Relaxed point defects in MgHgSeS (R3m)

Each is one defect in a periodic cell, named by the atoms that it adds and removes. Nearby atoms may have rearranged, and its site needn't be the most stable one. Unless it was free, the lattice is the bulk crystal's, which may come from another functional.

One interstitial As atom (AsHg16Mg16S16Se16, net moment 1 μB), relaxed in r2SCAN+rVV10 with the lattice free:
65
Lattice="-8.385 -4.9338 -6.9373 -0.041 -9.5964 6.7963 -8.2847 4.8272 6.8865" pbc="T T T"
Hg -10.598 -5.11 -3.568
Se -8.563 -7.056 -2.583
Se -6.167 -3.783 -2.603
Se -10.423 -3.001 -2.354
S -1.992 -1.22 -0.174
Mg -10.471 -10.939 -0.107
Mg -14.57 -3.741 -0.056
Mg -12.524 -7.362 0.008
Mg -8.395 -7.295 -0.03
Mg -6.257 -3.697 -0.014
Mg -12.485 -0.076 0.007
Mg -8.289 -0.071 0.035
Mg -10.425 -3.684 0.121
S -6.309 -8.511 0.524
S -8.382 -12.156 0.569
S -10.434 -8.566 0.64
S -4.197 -4.96 0.611
S -12.499 -4.949 0.642
S -14.541 -1.342 0.649
S -8.341 -4.89 0.674
S -6.203 -1.289 0.669
S -10.396 -1.247 0.651
As -2.633 -2.07 1.903
Hg -6.356 -8.244 3.019
Hg -8.145 -12.055 3.105
Hg -0.297 -4.409 3.141
Hg -10.394 -8.636 3.206
Hg -12.524 -5.043 3.22
Hg -4.167 -5.006 3.198
Hg -8.458 -4.71 3.237
Hg -6.028 -1.462 3.237
Hg -14.612 -1.433 3.234
Hg -10.496 -1.255 3.173
Hg -8.208 2.221 3.256
Se -4.285 -9.508 4.115
Se -10.432 1.156 4.132
Se -8.235 -9.659 4.233
Se -12.668 -9.478 4.21
Se -10.404 -6.156 4.243
Se -2.019 -6.102 4.239
Se -14.809 -5.868 4.191
Se -12.478 -2.57 4.238
Se -6.345 -5.971 4.272
Se -8.323 -2.324 4.267
Se -6.111 1.045 4.291
Se -4.037 -2.6 4.41
Mg -16.548 -9.675 6.633
Mg -4.239 -9.604 6.698
Mg -10.383 1.01 6.676
Mg -14.604 -6.093 6.757
Mg -10.412 -6.07 6.828
Mg -12.482 -2.508 6.817
Mg -6.249 -6.045 6.855
Mg -8.318 -2.436 6.851
S -12.526 -7.257 7.44
S -8.32 -7.269 7.478
S -4.157 -7.232 7.519
S -10.387 -3.669 7.484
S -6.241 -3.627 7.494
S -8.285 -0.017 7.508
Hg -12.56 -7.085 10.009
Hg -6.355 -3.239 9.989
Hg -4.413 -6.897 10.059
Hg -10.302 -3.73 10.064
Se -8.16 -4.878 11
